Relaxed structures: Ba2Mg2BiSbH2

In Ba2Mg2BiSbH2, a fraction x of the Sb atoms was replaced by As. Every composition used one cell of 16 atoms with 2 of these sites, and the atoms and the lattice relaxed.

Ba2Mg2BiSbH2 (P21/m), relaxed in r2SCAN (VASP):
{"group": "P2_1/m", "cell": {"a": 9.372, "b": 4.688, "c": 9.548, "beta": 90.0}, "sites": [["Ba", "2e", 0.1272, 0.75, 0.3631], ["Ba", "2e", 0.3772, 0.25, 0.638], ["Bi", "2e", 0.1255, 0.75, 0.8135], ["H", "2e", 0.1255, 0.25, 0.5006], ["H", "2e", 0.3754, 0.75, 0.5007], ["Mg", "2e", 0.1261, 0.25, 0.001], ["Mg", "2e", 0.376, 0.75, 0.0009], ["Sb", "2e", 0.3756, 0.25, 0.1799]]}

Ba2Mg2BiSbH2 (P21/m), relaxed in rSCAN (VASP):
{"group": "P2_1/m", "cell": {"a": 9.38, "b": 4.692, "c": 9.541, "beta": 90.0}, "sites": [["Ba", "2e", 0.1273, 0.75, 0.3641], ["Ba", "2e", 0.3774, 0.25, 0.6372], ["Bi", "2e", 0.1256, 0.75, 0.8118], ["H", "2e", 0.1256, 0.25, 0.5007], ["H", "2e", 0.3756, 0.75, 0.5008], ["Mg", "2e", 0.1264, 0.25, 0.0012], ["Mg", "2e", 0.3764, 0.75, 0.0012], ["Sb", "2e", 0.3757, 0.25, 0.1802]]}

Ba2Mg2BiSbH2 (P21/m), relaxed in MS-PBEl (VASP):
{"group": "P2_1/m", "cell": {"a": 9.418, "b": 4.711, "c": 9.663, "beta": 90.0}, "sites": [["Ba", "2e", 0.1272, 0.75, 0.3621], ["Ba", "2e", 0.3773, 0.25, 0.639], ["Bi", "2e", 0.1256, 0.75, 0.8128], ["H", "2e", 0.1253, 0.25, 0.5008], ["H", "2e", 0.3753, 0.75, 0.5009], ["Mg", "2e", 0.1261, 0.25, 0.0011], ["Mg", "2e", 0.3761, 0.75, 0.0011], ["Sb", "2e", 0.3757, 0.25, 0.1798]]}

Ba2Mg2BiSbH2 (P21/m), relaxed in WC (SIESTA):
{"group": "P2_1/m", "cell": {"a": 9.16, "b": 4.688, "c": 9.369, "beta": 90.0}, "sites": [["Ba", "2e", 0.3652, 0.25, 0.6272], ["Ba", "2e", 0.3659, 0.25, 0.1229], ["Bi", "2e", 0.1984, 0.75, 0.3741], ["H", "2e", 0.4995, 0.75, 0.1251], ["H", "2e", 0.4995, 0.25, 0.3751], ["Mg", "2e", 0.0013, 0.75, 0.6265], ["Mg", "2e", 0.0014, 0.25, 0.8765], ["Sb", "2e", 0.1919, 0.75, 0.876]]}

Ba4Mg4Bi2SbAsH4 (Pm), relaxed in rSCAN (VASP):
{"group": "Pm", "cell": {"a": 9.262, "b": 4.629, "c": 9.563, "beta": 90.03}, "sites": [["As", "1a", 0.749, 0, 0.8361], ["Ba", "1a", 0.2525, 0, 0.3652], ["Ba", "1a", 0.7475, 0, 0.3556], ["Ba", "1b", 0.5074, 0.5, 0.644], ["Ba", "1b", 0.9929, 0.5, 0.6419], ["Bi", "1a", 0.2503, 0, 0.8094], ["Bi", "1b", 0.9986, 0.5, 0.184], ["H", "1a", 0.5041, 0, 0.5033], ["H", "1a", 0.9959, 0, 0.5015], ["H", "1b", 0.2509, 0.5, 0.5038], ["H", "1b", 0.7493, 0.5, 0.4999], ["Mg", "1a", 0.5084, 0, 0.9958], ["Mg", "1a", 0.9911, 0, 0.9934], ["Mg", "1b", 0.2512, 0.5, 0.9998], ["Mg", "1b", 0.7489, 0.5, 0.9902], ["Sb", "1b", 0.5019, 0.5, 0.176]]}

Ba4Mg4Bi2SbAsH4 (Pm), relaxed in MS-PBEl (VASP):
{"group": "Pm", "cell": {"a": 9.305, "b": 4.65, "c": 9.682, "beta": 90.02}, "sites": [["As", "1a", 0.7491, 0, 0.8368], ["Ba", "1a", 0.2524, 0, 0.3629], ["Ba", "1a", 0.7476, 0, 0.354], ["Ba", "1b", 0.5069, 0.5, 0.6446], ["Ba", "1b", 0.9935, 0.5, 0.6429], ["Bi", "1a", 0.2503, 0, 0.8103], ["Bi", "1b", 0.9986, 0.5, 0.1839], ["H", "1a", 0.5037, 0, 0.5031], ["H", "1a", 0.9964, 0, 0.5011], ["H", "1b", 0.2506, 0.5, 0.5035], ["H", "1b", 0.7496, 0.5, 0.5], ["Mg", "1a", 0.5081, 0, 0.996], ["Mg", "1a", 0.9916, 0, 0.994], ["Mg", "1b", 0.2509, 0.5, 0.9999], ["Mg", "1b", 0.7491, 0.5, 0.9908], ["Sb", "1b", 0.5017, 0.5, 0.1761]]}

Ba4Mg4Bi2SbAsH4 (Pm), relaxed in WC (SIESTA):
{"group": "Pm", "cell": {"a": 9.171, "b": 4.631, "c": 9.265, "beta": 90.01}, "sites": [["As", "1a", 0.1762, 0, 0.2512], ["Ba", "1a", 0.6339, 0, 0.7476], ["Ba", "1a", 0.64, 0, 0.2523], ["Ba", "1b", 0.3593, 0.5, 0.4926], ["Ba", "1b", 0.3596, 0.5, 0.0073], ["Bi", "1a", 0.2005, 0, 0.7494], ["Bi", "1b", 0.8053, 0.5, 0.0019], ["H", "1a", 0.4973, 0, 0.4975], ["H", "1a", 0.4989, 0, 0.0026], ["H", "1b", 0.4959, 0.5, 0.7498], ["H", "1b", 0.5011, 0.5, 0.2502], ["Mg", "1a", 0.0039, 0, 0.4925], ["Mg", "1a", 0.0066, 0, 0.0078], ["Mg", "1b", 0.0099, 0.5, 0.2513], ["Mg", "1b", 0.9996, 0.5, 0.7485], ["Sb", "1b", 0.8121, 0.5, 0.4976]]}

Ba2Mg2BiAsH2 (P21/m), relaxed in MS-PBEl (VASP):
{"group": "P2_1/m", "cell": {"a": 9.195, "b": 4.589, "c": 9.68, "beta": 90.16}, "sites": [["As", "2e", 0.3783, 0.25, 0.1597], ["Ba", "2e", 0.132, 0.75, 0.3584], ["Ba", "2e", 0.3832, 0.25, 0.6523], ["Bi", "2e", 0.1253, 0.75, 0.8136], ["H", "2e", 0.1292, 0.25, 0.5021], ["H", "2e", 0.379, 0.75, 0.5029], ["Mg", "2e", 0.1331, 0.25, 0.0052], ["Mg", "2e", 0.3818, 0.75, 0.0044]]}

Ba2Mg2BiAsH2 (P21/m), relaxed in WC (SIESTA):
{"group": "P2_1/m", "cell": {"a": 9.153, "b": 4.57, "c": 9.196, "beta": 90.11}, "sites": [["As", "2e", 0.3784, 0.25, 0.1713], ["Ba", "2e", 0.1334, 0.75, 0.3613], ["Ba", "2e", 0.384, 0.25, 0.6485], ["Bi", "2e", 0.1257, 0.75, 0.8028], ["H", "2e", 0.1286, 0.25, 0.5034], ["H", "2e", 0.3787, 0.75, 0.5045], ["Mg", "2e", 0.1324, 0.25, 0.0055], ["Mg", "2e", 0.381, 0.75, 0.0044]]}
